Relaxed point defects in ScNi2Ga (P63/mmc)

Each is one defect in a periodic cell, named by the atoms that it adds and removes. Nearby atoms may have rearranged, and its site needn't be the most stable one. Unless it was free, the lattice is the bulk crystal's, which may come from another functional.

One Sc vacancy (Ga16Ni32Sc15), relaxed in r2SCAN:
63
Lattice="-6.0712 -3.5052 -8.0422 2.0237 10.5155 0 4.0474 21.0311 -16.0843" pbc="T T T"
Sc 0.044 23.382 -22.103
Ni -2.009 15.206 -20.749
Ga -1.998 17.53 -20.109
Ga 0.013 21.008 -20.074
Ni 0.002 23.367 -19.442
Ni 2.02 26.84 -19.442
Sc -0.039 18.7 -18.193
Sc -2.044 15.187 -18.081
Sc 2.038 22.211 -18.047
Ni -2.044 12.869 -16.726
Ni 0 16.347 -16.721
Ni 2.022 19.834 -16.735
Ni 4.02 23.374 -16.555
Ga 0.039 21.058 -16.079
Ga 4.059 27.989 -16.086
Ga -0.042 14.035 -16.022
Ga 4.015 21.006 -16.009
Ni 0.011 18.696 -15.507
Ni -2.054 15.207 -15.409
Ni 2.066 22.241 -15.339
Ni 4.035 25.626 -15.342
Sc -2.109 12.87 -14.058
Sc -0.026 16.414 -14.074
Sc 2.009 19.801 -14.075
Ni 3.912 23.451 -14.11
Ni 0.086 11.722 -12.801
Ni 2.035 15.085 -12.798
Ni -4.098 4.686 -12.709
Ni -2.007 8.186 -12.688
Ga -4.034 7.022 -12.062
Ga -1.987 10.54 -12.093
Ga -0.041 14.042 -12.144
Ga 2.035 17.48 -12.085
Ni 4.027 23.376 -11.621
Ni -1.993 12.841 -11.399
Ni 0.005 16.353 -11.427
Ni 2.019 19.845 -11.406
Sc 0.024 11.689 -10.082
Sc 2.01 15.168 -10.088
Sc -4.023 4.675 -10.035
Sc -2.055 8.188 -10.023
Ni -4.032 2.323 -8.686
Ni -2.04 5.854 -8.661
Ni -0.023 9.361 -8.677
Ni 2.047 12.861 -8.706
Ga 0.01 14.017 -8.051
Ga 4.045 21.032 -8.068
Ga -4.039 0.023 -7.975
Ga -0.038 7.033 -8.02
Ni -4.043 4.649 -7.371
Ni -2.104 8.215 -7.435
Ni 0.022 11.687 -7.384
Ni 2.024 15.193 -7.416
Sc -1.995 5.811 -6.018
Sc 0.007 9.352 -6.017
Sc 2.053 12.863 -6.034
Ni -2.027 1.134 -4.654
Ni -0.01 4.692 -4.623
Ga -2.021 3.472 -4.033
Ga -0.005 7.007 -3.882
Ni 2.037 12.857 -3.355
Ni 0.016 9.357 -3.349
Sc 0.011 4.624 -1.958

One Ni vacancy (Ga16Ni31Sc16), relaxed in r2SCAN:
63
Lattice="-6.0712 -3.5052 -8.0422 2.0237 10.5155 0 4.0474 21.0311 -16.0843" pbc="T T T"
Ga 0.001 28.036 -24.119
Sc 0.02 23.383 -22.132
Ni -2.02 15.167 -20.774
Ni 0.033 18.68 -20.76
Ga -2.019 17.531 -20.221
Ga -0.003 21.03 -20.218
Ga 2.018 24.545 -20.07
Ni -0.015 23.338 -19.468
Ni 2.011 26.908 -19.473
Sc -2.025 15.208 -18.111
Sc -0.013 18.702 -18.105
Sc 2.009 22.191 -18.097
Ni -2.027 12.862 -16.751
Ni 2.03 19.855 -16.751
Ni 0.006 16.363 -16.744
Ni 4.046 23.367 -16.691
Ga -0.004 14.025 -16.077
Ga -2.022 17.518 -16.108
Ga 0.021 21.043 -16.109
Ga 4.057 28.039 -16.101
Ni 0.004 18.699 -15.461
Ni -2.023 15.193 -15.446
Ni 2.033 22.205 -15.44
Ni 4.049 25.705 -15.443
Sc -2.035 12.851 -14.089
Sc 0 16.384 -14.088
Sc 2.017 19.853 -14.089
Sc 4.056 23.373 -14.007
Ni -4.065 4.688 -12.732
Ni -2.022 8.181 -12.694
Ni -0.017 11.674 -12.722
Ni 2.028 15.225 -12.718
Ga 0.006 14.022 -12.178
Ga -4.043 7.001 -12.028
Ga -2.033 10.51 -12.032
Ga 2.028 17.556 -12.025
Ni -1.976 12.848 -11.425
Ni 0.024 16.329 -11.431
Ni 2.043 19.906 -11.425
Sc -4.031 4.663 -10.069
Sc 0.013 11.692 -10.059
Sc 2.024 15.174 -10.063
Sc -2.029 8.178 -10.048
Ni -4.04 2.329 -8.706
Ni -2.016 5.845 -8.702
Ni -0.003 9.358 -8.706
Ni 2.031 12.856 -8.562
Ga -0.006 14.027 -8.066
Ga 2.026 17.535 -8.059
Ga -4.045 0.001 -8.033
Ni -4.044 4.672 -7.404
Ni -2.023 8.18 -7.4
Ni 0.007 11.688 -7.404
Ni 2.029 15.191 -7.419
Sc -2.001 5.828 -6.046
Sc 0.023 9.356 -6.048
Sc 2.04 12.862 -6.001
Ni -1.998 1.183 -4.676
Ni 0.002 4.674 -4.652
Ga 0.028 6.999 -3.983
Ni -0.033 9.349 -3.383
Ni 2.016 12.848 -3.351
Sc -0.003 4.669 -2.005

One Ga vacancy (Ga15Ni32Sc16), relaxed in r2SCAN:
63
Lattice="-6.0712 -3.5052 -8.0422 2.0237 10.5155 0 4.0474 21.0311 -16.0843" pbc="T T T"
Sc 0.003 23.412 -22.129
Ni -2.023 15.196 -20.74
Ni -0.003 18.693 -20.735
Ga -2.017 17.53 -20.068
Ga -0.003 21.037 -20.105
Ni -0.005 23.368 -19.46
Ni 2.032 26.872 -19.442
Sc -2.023 15.184 -18.089
Sc 0.036 18.715 -18.079
Sc 2.038 22.189 -18.116
Ni -2.03 12.848 -16.742
Ni 0.013 16.355 -16.727
Ni 2.111 19.913 -16.701
Ni 4.047 23.267 -16.693
Ga 0.019 21.033 -16.091
Ga 2.035 24.517 -16.084
Ga 4.059 28.057 -16.091
Ni 2.111 22.149 -15.475
Ni -2.028 15.177 -15.441
Ni 0.002 18.695 -15.436
Ni 4.054 25.708 -15.426
Sc -1.984 12.833 -14.087
Sc 0.004 16.355 -14.079
Sc 2.037 19.87 -14.057
Sc 4.049 23.35 -14.052
Ni -4.051 4.666 -12.727
Ni -2.027 8.177 -12.711
Ni 0.007 11.681 -12.697
Ni 2.027 15.194 -12.708
Ga -2.022 10.513 -12.063
Ga 0 14.021 -12.063
Ga 2.022 17.529 -12.063
Ni -2.027 12.848 -11.418
Ni -0.007 16.36 -11.429
Ni 2.027 19.865 -11.416
Ni 4.051 23.376 -11.4
Sc -4.049 4.691 -10.074
Sc -2.037 8.171 -10.07
Sc -0.004 11.687 -10.047
Sc 1.984 15.209 -10.04
Ni -4.054 2.334 -8.7
Ni -2.111 5.892 -8.651
Ni -0.002 9.346 -8.691
Ni 2.028 12.864 -8.685
Ga -4.059 -0.016 -8.036
Ga -2.035 3.525 -8.042
Ga -0.019 7.009 -8.036
Ga 2.024 10.516 -8.042
Ni -4.047 4.774 -7.433
Ni -2.111 8.128 -7.425
Ni -0.013 11.686 -7.399
Ni 2.03 15.194 -7.384
Sc -2.038 5.852 -6.01
Sc -0.036 9.326 -6.048
Sc 2.023 12.857 -6.037
Ni -2.032 1.169 -4.684
Ni 0.005 4.674 -4.666
Ga 2.017 10.512 -4.058
Ga -2.024 3.505 -4.021
Ga 0.003 7.005 -4.021
Ni 0.003 9.349 -3.392
Ni 2.023 12.845 -3.387
Sc -0.003 4.629 -1.997
